Relaxed structures from a DFT study of interstitial Ga in Ga2O3 (C2/m)

They can include metastable forms and reference structures, such as a clean host or a free molecule. Learned potentials proposed many of the starting structures, and made any amorphous part.

A periodic cell (Ga69O102, charge +2, net moment 1 μB), relaxed in HSE06:
171
Lattice="-3.3507 -4.5598 -11.2842 -1.3888 -12.1593 5.641 -10.8679 6.0797 -5.6454" pbc="T T T"
Ga -13.513 1.493 -15.275
O -13.023 -4.58 -13.503
O -13.034 -1.538 -13.502
O -13.069 1.499 -13.497
Ga -10.173 -0.004 -12.953
Ga -10.167 -3.045 -12.933
O -9.19 -1.523 -12.656
O -9.182 -4.566 -12.641
Ga -13.409 -6.083 -12.35
Ga -13.384 -3.049 -12.361
Ga -13.382 -0.021 -12.338
O -5.394 -4.573 -11.654
O -11.513 -6.079 -11.555
O -11.512 -3.05 -11.65
O -11.509 0.004 -11.646
O -13.567 -7.587 -10.95
O -7.441 -6.088 -10.888
O -13.56 -4.578 -10.95
O -7.47 -3.068 -10.899
O -13.557 -1.534 -10.931
Ga -11.695 -7.636 -10.25
Ga -5.587 -3.082 -10.26
Ga -11.684 -10.648 -10.246
Ga -5.54 -6.099 -10.22
Ga -11.695 -4.525 -10.241
Ga -11.675 -1.505 -10.241
Ga -11.677 1.517 -10.229
O -9.806 -7.57 -9.863
O -3.639 -6.098 -9.911
O -9.802 -4.566 -9.859
O -9.77 -1.516 -9.9
O -9.765 1.526 -9.916
Ga -8.798 -9.098 -9.617
Ga -8.772 -6.07 -9.614
Ga -8.797 -3.036 -9.587
Ga -8.783 0.004 -9.612
O -5.943 -1.549 -9.151
O -12.043 -12.155 -9.079
O -12.005 -9.122 -9.086
O -5.891 -7.611 -9.064
O -5.9 -4.585 -9.066
O -12.002 -3.029 -9.086
O -12.035 0.006 -9.081
O -12.009 3.042 -9.079
O -12.134 -6.069 -8.85
O -8.322 -12.168 -7.857
O -8.264 -9.14 -7.869
O -8.376 -6.065 -7.829
O -8.246 -2.99 -7.837
O -8.31 0.013 -7.836
Ga -13.725 -6.078 -7.635
Ga -5.595 -1.592 -7.379
Ga -5.449 -10.648 -7.329
Ga -11.562 -9.136 -7.313
Ga -5.399 -7.617 -7.302
Ga -5.391 -4.575 -7.305
Ga -11.569 -3.008 -7.313
Ga -11.581 0.018 -7.307
Ga -11.573 3.051 -7.295
Ga -11.13 -6.063 -7.216
O -4.45 -12.164 -7.018
O -10.573 -10.646 -7.024
O -4.427 -9.148 -7.023
O -10.461 -7.695 -7.009
O -4.419 -6.096 -7.009
O -10.449 -4.434 -6.999
O -4.452 -3.007 -7.043
O -10.583 -1.496 -7.014
O -10.588 1.53 -7.013
O -10.581 4.574 -7.035
Ga -8.681 -13.659 -6.653
Ga -8.66 -10.643 -6.711
Ga -8.573 -7.634 -6.697
Ga -8.558 -4.507 -6.67
Ga -2.54 -3.075 -6.707
Ga -8.687 -1.497 -6.666
Ga -8.697 1.53 -6.677
O -12.655 -6.069 -6.061
O -6.782 -13.682 -6.019
O -6.773 -10.653 -6.024
O -12.912 -9.076 -6.023
O -6.752 -7.587 -6.015
O -6.732 -4.552 -5.998
O -6.788 -1.514 -5.968
O -6.805 1.535 -5.986
O -8.848 -12.164 -5.294
O -8.816 -9.124 -5.299
O -8.809 -6.064 -5.288
O -2.69 -4.557 -5.287
O -8.796 -3.008 -5.255
O -8.835 0.003 -5.268
O -8.838 3.039 -5.278
O -2.737 -1.619 -5.185
Ga -6.969 -12.163 -4.632
Ga -6.969 -9.096 -4.621
Ga -13.012 -7.623 -4.591
Ga -6.931 -6.069 -4.581
Ga -6.938 -3.03 -4.561
Ga -6.943 0.005 -4.626
Ga -6.958 3.057 -4.596
O -4.807 0.005 -4.438
O -5.077 -15.268 -4.325
O -5.054 -12.165 -4.276
O -5.077 -9.065 -4.327
O -11.12 -7.601 -4.271
O -5.025 -6.079 -4.27
O -11.125 -4.562 -4.269
O -5.037 -3.078 -4.253
O -11.165 -1.534 -4.28
O -11.164 1.506 -4.263
Ga -4.135 -13.745 -4.137
Ga -4.133 -10.588 -4.144
Ga -10.142 -9.128 -3.983
Ga -4.031 -7.591 -3.992
Ga -10.127 -6.081 -3.974
Ga -4.018 -4.583 -3.976
Ga -10.154 -3.037 -3.98
Ga -10.185 -0.013 -3.981
Ga -10.177 3.024 -3.983
Ga -4.069 -1.614 -3.83
O -7.343 -10.62 -3.509
O -7.301 -7.588 -3.44
O -7.29 -4.553 -3.429
O -7.173 -1.481 -3.415
O -7.174 1.497 -3.447
O -3.495 -13.85 -2.407
O -3.503 -10.47 -2.412
O -9.694 -9.124 -2.202
O -3.591 -7.584 -2.216
O -9.694 -6.081 -2.202
O -3.58 -4.55 -2.197
O -9.674 -3.029 -2.211
O -3.581 -1.529 -2.118
O -3.587 1.518 -2.129
Ga -6.985 -10.574 -1.74
Ga -6.827 -7.593 -1.668
Ga -6.825 -4.562 -1.658
Ga -6.832 -1.521 -1.608
O -6.088 -12.161 -1.527
O -5.858 -9.148 -1.413
O -5.838 -6.08 -1.374
O -11.966 -4.551 -1.405
O -5.847 -3.041 -1.338
Ga -3.946 -9.086 -1.074
Ga -10.057 -7.597 -1.053
Ga -3.93 -6.072 -1.051
Ga -10.048 -4.564 -1.074
Ga -3.933 -3.066 -0.992
Ga -3.94 -0.007 -0.971
O -2.053 -9.158 -0.386
O -8.167 -7.6 -0.365
O -2.048 -6.084 -0.363
O -8.17 -4.553 -0.363
Ga -4.716 -12.16 -0.335
O -2.037 -3.047 -0.343
O -4.094 -7.598 0.341
O -4.135 -10.533 0.445
O -10.218 -6.073 0.352
O -4.103 -4.551 0.371
Ga -2.148 -10.618 1.039
Ga -2.207 -7.594 1.035
Ga -2.205 -4.563 1.055
O -6.437 -9.065 1.37
O -6.425 -6.057 1.365
Ga -5.422 -7.558 1.654
Ga -5.467 -10.526 1.801
O -2.535 -12.156 2.15
O -2.54 -9.119 2.184
O -2.553 -6.09 2.19
Ga -2.096 -12.15 3.958
Ga -2.102 -9.115 3.959

A periodic cell (Ga69O102, charge +3), relaxed in HSE06:
171
Lattice="-3.3507 -4.5598 -11.2842 -1.3888 -12.1593 5.641 -10.8679 6.0797 -5.6454" pbc="T T T"
Ga -13.507 1.49 -15.28
O -13.029 -4.583 -13.496
O -13.029 -1.537 -13.505
O -13.058 1.523 -13.502
Ga -10.172 -0.007 -12.952
Ga -10.163 -3.048 -12.935
O -9.186 -1.526 -12.66
O -9.171 -4.567 -12.65
Ga -13.386 -3.046 -12.363
Ga -13.415 -6.086 -12.343
Ga -13.372 -0.015 -12.348
Ga -7.284 -4.568 -12.239
O -11.511 -3.053 -11.653
O -11.506 -6.08 -11.564
O -5.384 -4.571 -11.649
O -11.51 0.01 -11.647
O -13.565 -7.58 -10.923
O -7.435 -6.086 -10.883
O -13.558 -4.59 -10.921
O -7.465 -3.063 -10.897
O -13.552 -1.535 -10.935
Ga -11.667 -7.649 -10.279
Ga -11.67 -4.513 -10.268
Ga -5.58 -3.081 -10.26
Ga -11.687 -10.646 -10.24
Ga -5.532 -6.099 -10.216
Ga -11.683 -1.506 -10.235
Ga -11.683 1.516 -10.226
O -9.793 -7.573 -9.867
O -3.63 -6.101 -9.913
O -9.79 -4.556 -9.863
O -9.779 -1.516 -9.898
O -9.775 1.536 -9.92
Ga -8.786 -9.098 -9.615
Ga -8.769 -6.065 -9.614
Ga -8.788 -3.027 -9.584
Ga -8.796 0.01 -9.613
O -5.939 -1.543 -9.152
O -12.039 -12.157 -9.08
O -12.028 -9.105 -9.082
O -5.888 -7.609 -9.059
O -5.894 -4.583 -9.064
O -12.026 -3.044 -9.081
O -12.044 0.006 -9.08
O -12.031 3.056 -9.091
O -12.041 -6.067 -8.864
O -8.323 -12.168 -7.855
O -8.26 -9.139 -7.866
Ga -13.573 -6.077 -7.767
O -8.405 -6.061 -7.821
O -8.238 -2.982 -7.834
O -8.315 0.017 -7.839
Ga -5.586 -1.592 -7.389
Ga -5.45 -10.649 -7.326
Ga -11.559 -9.139 -7.315
Ga -5.387 -7.615 -7.3
Ga -5.381 -4.573 -7.305
Ga -11.568 -3.001 -7.313
Ga -11.583 0.021 -7.306
Ga -11.58 3.055 -7.303
Ga -11.066 -6.059 -7.18
O -4.452 -12.168 -7.033
O -10.575 -10.646 -7.024
O -4.426 -9.151 -7.011
O -10.455 -7.706 -6.987
O -4.406 -6.091 -7.009
O -10.443 -4.416 -6.976
O -4.445 -3.002 -7.04
O -10.584 -1.494 -7.016
O -10.593 1.535 -7.023
O -10.58 4.573 -7.048
Ga -8.661 -10.641 -6.712
Ga -8.559 -7.64 -6.692
Ga -8.544 -4.495 -6.664
Ga -2.542 -3.069 -6.706
Ga -8.687 -1.492 -6.669
Ga -8.7 1.534 -6.686
Ga -8.681 -13.656 -6.644
O -12.712 -6.066 -6.119
O -6.784 -13.684 -6.02
O -6.776 -10.648 -6.023
O -12.926 -9.046 -6.038
O -6.741 -7.584 -6.012
O -6.72 -4.546 -5.997
O -6.769 -1.494 -5.974
O -6.791 1.517 -5.992
O -8.857 -12.162 -5.293
O -8.811 -9.124 -5.296
O -8.802 -6.061 -5.285
O -2.686 -4.54 -5.29
O -8.783 -2.999 -5.25
O -8.845 0.001 -5.267
O -8.831 3.031 -5.284
O -2.742 -1.553 -5.226
Ga -6.978 -12.162 -4.646
Ga -6.965 -9.098 -4.618
Ga -12.999 -7.621 -4.598
Ga -6.923 -6.072 -4.578
Ga -6.925 -3.03 -4.563
Ga -6.979 0.005 -4.622
Ga -6.953 3.058 -4.601
O -4.804 0.005 -4.399
O -5.068 -15.263 -4.304
O -5.071 -12.166 -4.319
O -5.07 -9.072 -4.303
O -11.115 -7.591 -4.284
O -5.016 -6.084 -4.269
O -11.117 -4.57 -4.28
O -5.016 -3.078 -4.26
O -11.17 -1.547 -4.282
O -11.164 1.502 -4.262
Ga -4.153 -13.731 -4.131
Ga -4.15 -10.603 -4.138
Ga -10.141 -9.124 -3.987
Ga -4.023 -7.594 -3.995
Ga -10.109 -6.082 -3.964
Ga -4.009 -4.594 -3.972
Ga -10.146 -3.041 -3.978
Ga -10.197 -0.022 -3.975
Ga -10.171 3.018 -3.987
Ga -4.054 -1.634 -3.798
O -7.34 -10.627 -3.508
O -7.169 1.5 -3.451
O -7.296 -7.59 -3.438
O -7.275 -4.552 -3.43
O -7.163 -1.483 -3.419
O -3.613 -13.707 -2.337
O -3.622 -10.613 -2.34
O -9.69 -9.123 -2.208
O -3.582 -7.611 -2.218
O -9.685 -6.081 -2.196
O -3.571 -4.557 -2.195
O -9.678 -3.034 -2.203
O -3.553 -1.532 -2.104
O -3.564 1.517 -2.118
Ga -6.977 -10.575 -1.748
Ga -6.825 -7.595 -1.666
Ga -6.813 -4.566 -1.659
O -6.013 -12.161 -1.568
Ga -6.823 -1.523 -1.612
O -5.855 -9.153 -1.407
O -5.829 -6.086 -1.372
O -11.968 -4.551 -1.406
O -5.835 -3.042 -1.344
Ga -3.952 -9.093 -1.069
Ga -10.054 -7.601 -1.055
Ga -3.922 -6.083 -1.054
Ga -10.051 -4.567 -1.07
Ga -3.925 -3.075 -0.98
O -2.068 -9.185 -0.399
O -8.163 -7.605 -0.362
O -2.049 -6.096 -0.361
O -8.163 -4.554 -0.365
O -2.032 -3.05 -0.338
Ga -4.868 -12.159 -0.217
O -4.095 -7.614 0.343
O -10.214 -6.072 0.349
O -4.142 -10.596 0.405
O -4.095 -4.558 0.372
Ga -2.133 -10.619 1.031
Ga -2.212 -7.594 1.041
Ga -2.202 -4.564 1.06
O -6.423 -9.065 1.363
O -6.429 -6.049 1.37
Ga -5.423 -7.546 1.657
Ga -5.456 -10.503 1.831
O -2.527 -12.155 2.132
O -2.56 -9.134 2.173
O -2.554 -6.092 2.192
Ga -2.095 -12.15 3.951
Ga -2.108 -9.117 3.952

A periodic cell (Ga69O102, charge +1), relaxed in HSE06:
171
Lattice="-3.3507 -4.5598 -11.2842 -1.3888 -12.1593 5.641 -10.8679 6.0797 -5.6454" pbc="T T T"
Ga -13.533 -1.528 -15.26
Ga -13.511 1.5 -15.27
O -13.029 -4.58 -13.501
O -13.044 -1.539 -13.495
O -13.075 1.471 -13.493
Ga -10.169 -0.003 -12.952
Ga -10.168 -3.042 -12.934
O -9.186 -1.522 -12.656
O -9.187 -4.564 -12.636
Ga -13.382 -3.051 -12.356
Ga -13.404 -6.083 -12.345
Ga -13.389 -0.025 -12.326
O -5.395 -4.574 -11.656
O -11.51 -3.045 -11.651
O -11.508 -6.078 -11.552
O -11.504 0 -11.645
O -13.56 -7.588 -10.961
O -13.554 -4.576 -10.961
O -7.437 -6.087 -10.895
O -7.466 -3.066 -10.903
O -13.556 -1.532 -10.924
Ga -11.667 -10.655 -10.256
Ga -5.586 -3.081 -10.258
Ga -11.694 -7.632 -10.24
Ga -5.542 -6.095 -10.226
Ga -11.693 -4.528 -10.232
Ga -11.659 -1.496 -10.249
Ga -11.673 1.527 -10.232
O -9.794 -7.574 -9.871
O -3.644 -6.091 -9.909
O -9.791 -4.57 -9.866
O -9.752 -1.508 -9.908
O -9.757 1.522 -9.91
Ga -8.798 -9.108 -9.617
Ga -8.765 -6.073 -9.617
Ga -8.796 -3.037 -9.59
Ga -8.766 0.007 -9.606
O -12.039 -12.153 -9.078
O -11.942 -9.142 -9.101
O -5.891 -7.61 -9.069
O -5.904 -4.585 -9.066
O -11.941 -3.01 -9.1
O -5.937 -1.548 -9.144
O -12.024 0.012 -9.084
O -12 3.046 -9.08
O -12.13 -6.073 -8.859
O -14.203 -7.921 -8.127
O -8.318 -12.171 -7.857
O -8.26 -9.146 -7.868
O -8.363 -6.069 -7.833
O -8.246 -2.989 -7.84
O -8.304 0.013 -7.828
Ga -13.765 -6.08 -7.629
Ga -5.622 -1.601 -7.361
Ga -5.445 -10.65 -7.327
Ga -11.566 -9.137 -7.316
Ga -5.404 -7.619 -7.305
Ga -5.39 -4.573 -7.305
Ga -11.573 -3.013 -7.316
Ga -11.579 0.018 -7.309
Ga -11.57 3.054 -7.3
Ga -11.146 -6.067 -7.211
O -4.451 -3.004 -7.053
O -4.451 -12.165 -7.003
O -10.569 -10.648 -7.019
O -4.428 -9.147 -7.028
O -10.456 -7.7 -7.022
O -4.427 -6.099 -7.006
O -10.447 -4.438 -7.016
O -10.585 -1.497 -7.01
O -10.587 1.531 -7.01
O -10.579 4.575 -7.027
Ga -8.674 -13.664 -6.66
Ga -8.657 -10.649 -6.707
Ga -8.576 -7.636 -6.699
Ga -8.563 -4.51 -6.674
Ga -2.525 -3.066 -6.732
Ga -8.694 -1.5 -6.657
Ga -8.699 1.532 -6.664
O -6.775 -13.679 -6.014
O -6.766 -10.659 -6.019
O -12.9 -9.096 -6.01
O -6.756 -7.589 -6.017
O -12.595 -6.075 -6.017
O -6.736 -4.557 -6.001
O -6.818 -1.542 -5.951
O -6.831 1.564 -5.967
O -8.835 -12.163 -5.291
O -8.812 -9.128 -5.296
O -8.814 -6.069 -5.289
O -2.692 -4.56 -5.288
O -8.813 -3.023 -5.257
O -8.834 0.006 -5.265
O -8.85 3.057 -5.273
O -2.749 -1.618 -5.178
Ga -6.951 -12.164 -4.62
Ga -6.965 -9.098 -4.617
Ga -13.022 -7.609 -4.604
Ga -6.932 -6.069 -4.586
Ga -6.953 -3.028 -4.554
Ga -6.928 0.004 -4.599
Ga -6.966 3.054 -4.585
O -4.919 0.004 -4.35
O -5.081 -15.267 -4.337
O -5.077 -9.061 -4.341
O -11.12 -7.608 -4.258
O -5.026 -6.073 -4.272
O -11.13 -4.557 -4.254
O -11.163 -1.526 -4.273
O -11.163 1.51 -4.262
O -5.031 -12.163 -4.222
O -5.053 -3.07 -4.247
Ga -4.11 -13.757 -4.118
Ga -4.107 -10.571 -4.123
Ga -10.141 -9.128 -3.978
Ga -4.032 -7.587 -3.986
Ga -10.139 -6.081 -3.978
Ga -4.023 -4.568 -3.981
Ga -10.162 -3.035 -3.976
Ga -10.179 -0.008 -3.978
Ga -4.082 -1.585 -3.861
O -7.335 -10.62 -3.501
O -7.298 -7.587 -3.44
O -7.298 -4.557 -3.431
O -7.227 -1.491 -3.4
O -7.228 1.507 -3.433
O -3.341 -10.321 -2.484
O -9.691 -9.125 -2.197
O -3.592 -7.554 -2.213
O -9.697 -6.081 -2.204
O -3.581 -4.543 -2.201
O -9.675 -3.027 -2.211
O -3.589 -1.526 -2.135
O -3.589 1.52 -2.141
Ga -7.008 -10.564 -1.721
Ga -6.819 -7.593 -1.668
Ga -6.826 -4.559 -1.663
Ga -6.834 -1.519 -1.608
O -6.208 -12.161 -1.41
O -5.851 -9.151 -1.422
O -5.839 -6.075 -1.377
O -11.962 -4.553 -1.399
O -5.847 -3.04 -1.342
Ga -3.925 -9.094 -1.099
Ga -10.056 -7.594 -1.05
Ga -10.043 -4.562 -1.073
Ga -3.931 -6.062 -1.047
Ga -3.931 -3.057 -1.007
Ga -3.938 -0.005 -0.991
Ga -4.607 -12.161 -0.511
O -2.04 -9.143 -0.372
O -8.163 -7.596 -0.368
O -2.043 -6.075 -0.362
O -8.166 -4.554 -0.37
O -2.035 -3.045 -0.348
O -4.089 -7.599 0.338
O -10.213 -6.069 0.356
O -4.1 -4.549 0.368
O -4.144 -10.538 0.455
Ga -2.162 -10.632 1.031
Ga -2.206 -7.601 1.034
Ga -2.203 -4.565 1.051
O -6.446 -9.079 1.378
O -6.406 -6.076 1.356
Ga -5.414 -7.583 1.65
Ga -5.476 -10.562 1.774
O -2.537 -12.157 2.163
O -2.532 -9.12 2.189
O -2.549 -6.091 2.19
Ga -2.093 -12.149 3.961
Ga -2.096 -9.118 3.961
